Relaxed structures: P42/mnm MgF2(100) on Pm-3m BaSnO3(100)

6 cells of MgF2(100) on 5 of BaSnO3(100), with [010] along [012]; the film is strained by +1.5% and +0.5% in the plane and −0.9% along its normal. The learned potential PET-MAD placed the film on the substrate, for up to three pairs of terminations. DFT then relaxed up to 6 Å on each side of the interface, with the rest of the substrate held and the rest of the film rigid, and the same atoms of each slab alone.

The interface (25 Ba, 96 F, 48 Mg, 75 O and 25 Sn atoms), relaxed in r2SCAN+rVV10:
269
Lattice="4.1233 8.2465 0 -8.2465 4.1233 0 0 0 51.84" pbc="T T F"
O -2.065 2.06 6.712
O -6.188 6.183 6.712
O -2.065 6.183 6.712
O 2.059 6.183 6.712
O -2.065 10.307 6.712
Ba -8.245 4.122 6.836
Ba -4.122 4.122 6.836
Ba 0.001 4.122 6.836
Ba -4.122 8.245 6.836
Ba 0.001 8.245 6.836
Sn -2.063 2.059 8.751
O 0 2.06 8.773
O -6.184 4.122 8.773
O -2.061 4.122 8.773
Sn -6.186 6.183 8.751
O -4.123 6.183 8.773
Sn -2.063 6.183 8.751
O 0 6.183 8.773
Sn 2.061 6.183 8.751
O -6.184 8.245 8.773
O -2.061 8.245 8.773
O 2.062 8.245 8.773
O -4.123 10.307 8.773
Sn -2.063 10.306 8.751
O 0 10.307 8.773
O -2.063 2.062 10.822
O -6.186 6.185 10.822
O -2.063 6.185 10.822
O 2.061 6.185 10.822
O -2.063 10.309 10.822
Ba -4.126 4.12 10.851
Ba -0.003 4.12 10.851
Ba -4.126 8.244 10.851
Ba -0.002 8.244 10.851
Ba 4.121 8.244 10.851
O -4.123 2.062 12.885
Sn -2.062 2.062 12.885
O 0 2.062 12.885
O -6.185 4.123 12.885
O -2.062 4.123 12.885
O 2.062 4.123 12.885
Sn -6.185 6.185 12.885
O -4.123 6.185 12.885
Sn -2.062 6.185 12.885
O 0 6.185 12.885
Sn 2.062 6.185 12.885
O -2.062 8.247 12.885
O 2.062 8.246 12.885
O -4.123 10.308 12.885
Sn -2.062 10.308 12.885
Ba 0 0 14.947
O -2.062 2.062 14.947
Ba -4.123 4.123 14.947
Ba 0 4.123 14.947
O -6.185 6.185 14.947
O -2.062 6.185 14.947
O 2.062 6.185 14.947
Ba -4.123 8.246 14.947
Ba 0 8.246 14.947
O -2.062 10.308 14.947
O -4.123 2.062 17.009
Sn -2.062 2.062 17.009
O 0 2.062 17.009
O -6.185 4.123 17.009
O -2.062 4.123 17.009
O 2.062 4.123 17.009
Sn -6.185 6.185 17.009
O -4.123 6.185 17.009
Sn -2.062 6.185 17.009
O 0 6.185 17.009
Sn 2.062 6.185 17.009
O -2.062 8.247 17.009
O 2.062 8.246 17.009
O -4.123 10.308 17.009
Sn -2.062 10.308 17.009
Ba 0 0 19.07
O -2.062 2.062 19.07
Ba -4.123 4.123 19.07
Ba 0 4.123 19.07
O -6.185 6.185 19.07
O -2.062 6.185 19.07
O 2.062 6.185 19.07
Ba -4.123 8.246 19.07
Ba 0 8.246 19.07
O -2.062 10.308 19.07
Sn -2.062 2.062 21.118
O -0.001 2.072 21.129
O -6.186 4.135 21.116
O -2.061 4.123 21.123
Sn -6.191 6.188 21.138
O -4.13 6.17 21.149
Sn -2.056 6.189 21.114
O 0.002 6.201 21.094
Sn 2.059 6.175 21.128
O -6.177 8.234 21.107
Sn -2.048 10.321 21.132
O 0.006 10.302 21.085
O 2.084 8.238 21.161
O -2.085 8.264 21.155
O -4.112 10.324 21.172
O -2.018 6.177 23.142
Ba 0.004 0.013 23.18
O -2.099 2.081 23.169
Ba -4.083 4.146 23.19
O 1.983 6.035 23.175
Ba -4.128 8.237 23.202
Ba -0.012 8.239 23.228
O -1.894 10.45 23.214
Ba -0.003 4.133 23.253
O -6.263 6.174 23.257
O -4.181 6.235 25.023
O 2.102 8.267 24.976
O -4.098 10.318 24.959
O -2.097 4.12 25.068
O -2.133 8.23 25.112
Sn -2.013 2.082 25.191
Sn -2.078 6.175 25.167
Sn 2.088 6.278 25.186
Sn -2.08 10.264 25.229
O 0.058 2.085 25.312
Sn -6.164 6.099 25.328
O -0.028 6.322 25.266
O 0.033 10.274 25.572
O -6.128 4.072 25.827
O 2.009 4.366 25.807
F -2.162 1.532 27.202
F -2.721 6.127 27.198
F -1.872 10 27.317
F -5.829 6.593 27.386
F -4.246 11.703 27.394
F -0.502 4.466 27.507
Mg 0.099 10.179 27.663
Mg 1.36 4.27 27.759
Mg -6.514 3.56 27.93
Mg -4.06 7.297 28.125
Mg -0.825 0.755 28.397
Mg -1.208 5.988 28.393
F -4.564 3.568 28.664
F -5.083 8.873 28.68
F 0.569 6.398 28.864
F -7.209 5.033 29.012
F -2.311 7.637 28.999
F -0.036 9.034 29.299
F -1.663 2.081 29.414
F 0.816 3.517 29.555
F -4.674 6.219 29.604
F 2.763 7.654 29.644
F -2.774 10.496 29.562
F -2.036 4.879 29.679
Mg -3.834 4.645 30.423
Mg 0.985 7.536 30.406
Mg -1.773 8.951 30.362
Mg -4.547 10.207 30.357
Mg -1.003 3.389 30.532
Mg -6.511 6.143 30.467
F -3.565 8.715 31.248
F -5.604 4.569 31.288
F 1.935 5.949 31.276
F -0.798 7.385 31.25
F 0.004 1.912 31.435
F -2.862 3.266 31.395
F -3.201 5.968 31.848
F -5.91 7.374 31.844
F 1.599 8.744 31.829
F -1.113 10.116 31.797
F -3.899 11.459 31.839
F -0.42 4.651 31.854
Mg -0.716 0.625 32.727
Mg -3.465 1.999 32.727
Mg -6.214 3.373 32.727
Mg 1.346 4.748 32.727
Mg -1.403 6.122 32.727
Mg -4.152 7.497 32.727
F -1.684 2.122 33.62
F -4.433 3.496 33.62
F -7.181 4.871 33.62
F 0.378 6.245 33.62
F -2.371 7.62 33.62
F -5.12 8.994 33.62
F 0.722 3.496 34.105
F -2.027 4.871 34.105
F -4.776 6.245 34.105
F 2.783 7.619 34.105
F 0.034 8.994 34.105
F -2.714 10.368 34.105
Mg -1.06 3.374 34.999
Mg -3.808 4.748 34.999
Mg -6.557 6.122 34.999
Mg 1.002 7.497 34.999
Mg -1.747 8.871 34.999
Mg -4.496 10.246 34.999
F -0.092 1.875 35.892
F -2.841 3.25 35.892
F -5.59 4.624 35.892
F 1.97 5.999 35.892
F -0.779 7.373 35.892
F -3.528 8.748 35.892
F -0.436 4.625 36.377
F -3.185 5.999 36.377
F -5.934 7.373 36.377
F 1.625 8.748 36.377
F -1.123 10.122 36.377
F -3.872 11.497 36.377
Mg -0.716 0.625 37.271
Mg -3.465 1.999 37.271
Mg -6.214 3.373 37.271
Mg 1.346 4.748 37.271
Mg -1.403 6.122 37.271
Mg -4.152 7.497 37.271
F -1.684 2.122 38.164
F -4.433 3.496 38.164
F -7.181 4.871 38.164
F 0.378 6.245 38.164
F -2.371 7.62 38.164
F -5.12 8.994 38.164
F 0.722 3.496 38.649
F -2.027 4.871 38.649
F -4.776 6.245 38.649
F 2.783 7.619 38.649
F 0.034 8.994 38.649
F -2.714 10.368 38.649
Mg -1.06 3.374 39.542
Mg -3.808 4.748 39.542
Mg -6.557 6.122 39.542
Mg 1.002 7.497 39.542
Mg -1.747 8.871 39.542
Mg -4.496 10.246 39.542
F -0.095 1.867 40.435
F -2.844 3.241 40.435
F -5.593 4.615 40.435
F 1.967 5.99 40.435
F -0.782 7.364 40.435
F -3.531 8.739 40.435
F -0.441 4.609 40.947
F -3.19 5.983 40.947
F -5.939 7.358 40.947
F 1.62 8.732 40.947
F -1.129 10.107 40.947
F -3.877 11.481 40.947
Mg -0.715 0.625 41.831
Mg -3.464 1.999 41.831
Mg -6.213 3.373 41.831
Mg 1.347 4.748 41.831
Mg -1.402 6.122 41.831
Mg -4.151 7.497 41.831
F -1.667 2.154 42.707
F -4.416 3.529 42.707
F -7.165 4.903 42.707
F 0.394 6.278 42.707
F -2.355 7.652 42.707
F -5.103 9.026 42.707
F 0.766 3.586 43.302
F -1.983 4.96 43.302
F -4.732 6.335 43.302
F 2.827 7.709 43.302
F 0.078 9.083 43.302
F -2.67 10.458 43.302
Mg -1.086 3.317 44.151
Mg -3.835 4.692 44.151
Mg -6.584 6.066 44.151
Mg 0.975 7.441 44.151
Mg -1.773 8.815 44.151
Mg -4.522 10.189 44.151
F 0.025 2.104 45.123
F -2.723 3.478 45.123
F -5.472 4.853 45.123
F 2.087 6.227 45.123
F -0.662 7.602 45.123
F -3.411 8.976 45.123

The strained slab of P42/mnm MgF2(100) alone (96 F and 48 Mg atoms), relaxed in r2SCAN+rVV10:
144
Lattice="4.1233 8.2465 0 -8.2465 4.1233 0 0 0 32" pbc="T T F"
F -0.316 4.847 7.033
F -3.065 6.222 7.033
F -5.814 7.596 7.033
F 1.746 8.971 7.033
F -1.003 10.345 7.033
F -3.752 11.719 7.033
Mg -0.732 0.579 7.983
Mg -3.481 1.953 7.983
Mg -6.23 3.328 7.983
Mg 1.329 4.702 7.983
Mg -1.419 6.077 7.983
Mg -4.168 7.451 7.983
F -1.627 2.225 8.83
F -4.376 3.6 8.83
F -7.125 4.974 8.83
F 0.435 6.349 8.83
F -2.314 7.723 8.83
F -5.063 9.098 8.83
F 0.75 3.543 9.431
F -1.999 4.918 9.431
F -4.748 6.292 9.431
F 2.812 7.667 9.431
F 0.063 9.041 9.431
F -2.686 10.416 9.431
Mg -1.046 3.387 10.297
Mg -3.795 4.761 10.297
Mg -6.544 6.136 10.297
Mg 1.015 7.51 10.297
Mg -1.733 8.885 10.297
Mg -4.482 10.259 10.297
F -0.085 1.873 11.186
F -2.834 3.248 11.186
F -5.583 4.622 11.186
F 1.977 5.997 11.186
F -0.772 7.371 11.186
F -3.521 8.745 11.186
F -0.427 4.626 11.7
F -3.176 6 11.7
F -5.925 7.375 11.7
F 1.634 8.749 11.7
F -1.115 10.123 11.7
F -3.863 11.498 11.7
Mg -0.705 0.635 12.592
Mg -3.454 2.009 12.592
Mg -6.203 3.384 12.592
Mg 1.356 4.758 12.592
Mg -1.392 6.133 12.592
Mg -4.141 7.507 12.592
F -1.673 2.132 13.486
F -4.422 3.507 13.486
F -7.17 4.881 13.486
F 0.389 6.256 13.486
F -2.36 7.63 13.486
F -5.109 9.004 13.486
F 0.733 3.507 13.971
F -2.016 4.881 13.971
F -4.765 6.255 13.971
F 2.794 7.63 13.971
F 0.045 9.004 13.971
F -2.704 10.379 13.971
Mg -1.049 3.384 14.864
Mg -3.798 4.758 14.864
Mg -6.546 6.133 14.864
Mg 1.013 7.507 14.864
Mg -1.736 8.882 14.864
Mg -4.485 10.256 14.864
F -0.081 1.886 15.757
F -2.83 3.26 15.757
F -5.579 4.635 15.757
F 1.981 6.009 15.757
F -0.768 7.383 15.757
F -3.517 8.758 15.757
F -0.425 4.635 16.243
F -3.174 6.009 16.243
F -5.923 7.384 16.243
F 1.636 8.758 16.243
F -1.113 10.133 16.243
F -3.861 11.507 16.243
Mg -0.705 0.635 17.136
Mg -3.454 2.009 17.136
Mg -6.203 3.384 17.136
Mg 1.356 4.758 17.136
Mg -1.392 6.133 17.136
Mg -4.141 7.507 17.136
F -1.673 2.132 18.029
F -4.422 3.507 18.029
F -7.17 4.881 18.029
F 0.389 6.256 18.029
F -2.36 7.63 18.029
F -5.109 9.004 18.029
F 0.733 3.507 18.514
F -2.016 4.881 18.514
F -4.765 6.255 18.514
F 2.794 7.63 18.514
F 0.045 9.004 18.514
F -2.704 10.379 18.514
Mg -1.049 3.384 19.407
Mg -3.798 4.758 19.407
Mg -6.546 6.133 19.407
Mg 1.013 7.507 19.407
Mg -1.736 8.882 19.407
Mg -4.485 10.256 19.407
F -0.084 1.877 20.301
F -2.833 3.251 20.301
F -5.582 4.626 20.301
F 1.978 6 20.301
F -0.771 7.375 20.301
F -3.52 8.749 20.301
F -0.43 4.619 20.812
F -3.179 5.994 20.812
F -5.928 7.368 20.812
F 1.631 8.742 20.812
F -1.118 10.117 20.812
F -3.866 11.491 20.812
Mg -0.704 0.635 21.696
Mg -3.453 2.009 21.696
Mg -6.202 3.384 21.696
Mg 1.357 4.758 21.696
Mg -1.392 6.133 21.696
Mg -4.14 7.507 21.696
F -1.656 2.165 22.572
F -4.405 3.539 22.572
F -7.154 4.913 22.572
F 0.405 6.288 22.572
F -2.344 7.662 22.572
F -5.093 9.037 22.572
F 0.776 3.596 23.168
F -1.972 4.97 23.168
F -4.721 6.345 23.168
F 2.838 7.719 23.168
F 0.089 9.094 23.168
F -2.66 10.468 23.168
Mg -1.075 3.328 24.016
Mg -3.824 4.702 24.016
Mg -6.573 6.076 24.016
Mg 0.986 7.451 24.016
Mg -1.762 8.825 24.016
Mg -4.511 10.2 24.016
F 0.036 2.114 24.988
F -2.712 3.489 24.988
F -5.461 4.863 24.988
F 2.098 6.238 24.988
F -0.651 7.612 24.988
F -3.4 8.986 24.988

The interface (25 Ba, 96 F, 48 Mg, 75 O and 25 Sn atoms), relaxed in r2SCAN+rVV10:
269
Lattice="4.1233 8.2465 0 -8.2465 4.1233 0 0 0 53.76" pbc="T T F"
O -0.001 2.059 7.34
O -6.182 4.122 7.34
O -2.059 4.122 7.34
O -4.124 6.182 7.34
O -0.001 6.182 7.34
O -6.182 8.245 7.34
O -2.059 8.245 7.34
O 2.064 8.245 7.34
O -4.124 10.306 7.34
O -0.001 10.306 7.34
Sn -2.063 2.06 7.358
Sn -6.187 6.184 7.358
Sn -2.063 6.184 7.358
Sn 2.06 6.184 7.358
Sn -2.063 10.307 7.358
Ba -4.125 4.12 9.331
Ba -0.002 4.12 9.331
Ba -4.125 8.243 9.331
Ba -0.002 8.243 9.331
Ba 4.122 8.243 9.331
O -2.062 2.061 9.384
O -6.185 6.184 9.384
O -2.062 6.184 9.384
O 2.062 6.184 9.384
O -2.062 10.307 9.384
O -4.123 2.061 11.441
Sn -2.061 2.06 11.446
O 0.001 2.061 11.441
O -6.183 4.122 11.441
O -2.059 4.122 11.441
Sn -6.184 6.183 11.446
O -4.123 6.184 11.441
Sn -2.061 6.183 11.446
O 0.001 6.184 11.441
Sn 2.062 6.183 11.446
O -6.183 8.245 11.441
O -2.059 8.245 11.441
O 2.064 8.245 11.441
O -4.122 10.308 11.441
Sn -2.061 10.306 11.446
Ba 0 0 13.501
O -2.062 2.062 13.501
Ba -4.123 4.123 13.501
Ba 0 4.123 13.501
O -6.185 6.185 13.501
O -2.062 6.185 13.501
O 2.062 6.185 13.501
Ba -4.123 8.246 13.501
Ba 0 8.246 13.501
O -2.062 10.308 13.501
O -4.123 2.062 15.563
Sn -2.062 2.062 15.563
O 0 2.062 15.563
O -6.185 4.123 15.563
O -2.062 4.123 15.563
O 2.062 4.123 15.563
Sn -6.185 6.185 15.563
O -4.123 6.185 15.563
Sn -2.062 6.185 15.563
O 0 6.185 15.563
Sn 2.062 6.185 15.563
O -2.062 8.247 15.563
O 2.062 8.246 15.563
O -4.123 10.308 15.563
Sn -2.062 10.308 15.563
Ba 0 0 17.624
O -2.062 2.062 17.624
Ba -4.123 4.123 17.624
Ba 0 4.123 17.624
O -6.185 6.185 17.624
O -2.062 6.185 17.624
O 2.062 6.185 17.624
Ba -4.123 8.246 17.624
Ba 0 8.246 17.624
O -2.062 10.308 17.624
O -4.123 2.062 19.686
Sn -2.062 2.062 19.686
O 0 2.062 19.686
O -6.185 4.123 19.686
O -2.062 4.123 19.686
O 2.062 4.123 19.686
Sn -6.185 6.185 19.686
O -4.123 6.185 19.686
Sn -2.062 6.185 19.686
O 0 6.185 19.686
Sn 2.062 6.185 19.686
O -2.062 8.247 19.686
O 2.062 8.246 19.686
O -4.123 10.308 19.686
Sn -2.062 10.308 19.686
O -2.058 2.029 21.747
Ba -4.129 4.12 21.716
Ba 0.011 4.123 21.725
O -2.046 6.197 21.737
Ba 0.009 8.245 21.725
Ba 4.119 8.247 21.731
Ba -4.133 8.25 21.724
O -2.067 10.31 21.747
O -6.198 6.196 21.753
O 2.059 6.192 21.762
O -2.055 4.12 23.706
Sn -2.054 2.07 23.826
O 0.002 2.056 23.811
O -6.191 4.119 23.8
O 2.05 4.134 23.836
Sn -6.194 6.186 23.839
O -4.136 6.189 23.761
Sn -2.062 6.172 23.793
O 0.019 6.197 23.832
O -2.045 8.235 23.781
O -4.129 10.306 23.794
Sn -2.073 10.301 23.818
O -0.003 10.299 23.79
Sn 2.074 6.196 23.866
O 2.056 8.255 23.857
Ba -4.116 4.098 25.672
Ba -0.01 4.181 25.742
Ba -4.103 8.191 25.716
Ba -0.046 8.28 25.72
Ba -8.219 4.125 25.781
O -2.073 6.104 25.809
O -2.083 2.174 25.864
O -6.188 6.17 25.892
O -2.073 10.26 25.854
O 2.108 6.205 25.953
F -4.15 3.019 28.317
F -1.985 7.446 28.285
F 0.437 5.574 28.438
F -4.792 8.433 28.387
F -1.396 1.338 28.523
F -6.954 4.239 28.452
Mg 2.248 5.617 29.093
Mg -2.476 2.764 29.212
Mg -5.25 4.211 29.338
Mg 0.291 1.461 29.37
Mg -0.484 6.983 29.354
Mg -3.147 8.475 29.382
F 1.401 7.259 30.045
F -0.636 3.144 30.052
F -3.388 4.476 30.128
F -6.111 5.874 30.123
F -4.113 10.058 30.112
F -1.332 8.605 30.281
F -3.089 1.705 30.738
F 1.741 4.471 30.675
F -3.739 7.201 30.737
F -0.295 0.353 30.835
F -5.82 3.059 30.778
F -1.054 5.828 30.771
Mg -0.057 4.294 31.562
Mg -2.833 5.64 31.615
Mg -5.552 7.075 31.573
Mg 1.997 8.403 31.573
Mg -3.513 11.155 31.625
Mg -0.734 9.798 31.662
F 0.896 2.772 32.454
F -1.846 4.129 32.481
F -4.621 5.528 32.481
F 2.936 6.887 32.484
F 0.232 8.266 32.504
F -2.548 9.651 32.511
F -1.518 1.396 33.014
F -4.253 2.784 33.033
F -7.006 4.138 33.034
F 0.552 5.518 33
F -2.204 6.891 33.02
F -4.944 8.28 33.002
Mg 0.276 1.536 33.9
Mg -2.473 2.911 33.9
Mg -5.222 4.285 33.9
Mg 2.338 5.66 33.9
Mg -0.411 7.034 33.9
Mg -3.16 8.408 33.9
F -0.692 3.034 34.792
F -3.44 4.408 34.792
F -6.189 5.782 34.792
F 1.37 7.157 34.792
F -1.379 8.531 34.792
F -4.128 9.906 34.792
F -0.348 0.285 35.277
F -3.097 1.659 35.277
F -5.846 3.034 35.277
F 1.714 4.408 35.277
F -1.035 5.782 35.277
F -3.784 7.157 35.277
Mg -0.068 4.285 36.171
Mg -2.816 5.66 36.171
Mg -5.565 7.034 36.171
Mg 1.994 8.409 36.171
Mg -0.755 9.783 36.171
Mg -3.503 11.157 36.171
F 0.9 2.787 37.064
F -1.849 4.162 37.064
F -4.598 5.536 37.064
F 2.962 6.91 37.064
F 0.213 8.285 37.064
F -2.536 9.659 37.064
F -1.506 1.413 37.55
F -4.255 2.787 37.55
F -7.003 4.162 37.55
F 0.556 5.536 37.55
F -2.193 6.911 37.55
F -4.942 8.285 37.55
Mg 0.276 1.536 38.443
Mg -2.473 2.911 38.443
Mg -5.222 4.285 38.443
Mg 2.338 5.66 38.443
Mg -0.411 7.034 38.443
Mg -3.16 8.408 38.443
F -0.692 3.034 39.336
F -3.44 4.408 39.336
F -6.189 5.782 39.336
F 1.37 7.157 39.336
F -1.379 8.531 39.336
F -4.128 9.906 39.336
F -0.348 0.285 39.821
F -3.097 1.659 39.821
F -5.846 3.034 39.821
F 1.714 4.408 39.821
F -1.035 5.782 39.821
F -3.784 7.157 39.821
Mg -0.068 4.285 40.714
Mg -2.816 5.66 40.714
Mg -5.565 7.034 40.714
Mg 1.994 8.409 40.714
Mg -0.755 9.783 40.714
Mg -3.503 11.157 40.714
F 0.897 2.778 41.608
F -1.852 4.153 41.608
F -4.601 5.527 41.608
F 2.959 6.901 41.608
F 0.21 8.276 41.608
F -2.539 9.65 41.608
F -1.511 1.397 42.119
F -4.26 2.772 42.119
F -7.008 4.146 42.119
F 0.551 5.521 42.119
F -2.198 6.895 42.119
F -4.947 8.27 42.119
Mg 0.277 1.536 43.003
Mg -2.472 2.911 43.003
Mg -5.221 4.285 43.003
Mg 2.339 5.66 43.003
Mg -0.41 7.034 43.003
Mg -3.159 8.408 43.003
F -0.675 3.066 43.879
F -3.424 4.44 43.879
F -6.173 5.815 43.879
F 1.387 7.189 43.879
F -1.362 8.564 43.879
F -4.111 9.938 43.879
F -0.304 0.374 44.474
F -3.053 1.749 44.474
F -5.802 3.123 44.474
F 1.758 4.497 44.474
F -0.991 5.872 44.474
F -3.74 7.246 44.474
Mg -0.094 4.229 45.323
Mg -2.843 5.603 45.323
Mg -5.592 6.978 45.323
Mg 1.968 8.352 45.323
Mg -0.781 9.727 45.323
Mg -3.53 11.101 45.323
F 1.018 3.016 46.295
F -1.731 4.39 46.295
F -4.48 5.765 46.295
F 3.079 7.139 46.295
F 0.33 8.513 46.295
F -2.419 9.888 46.295
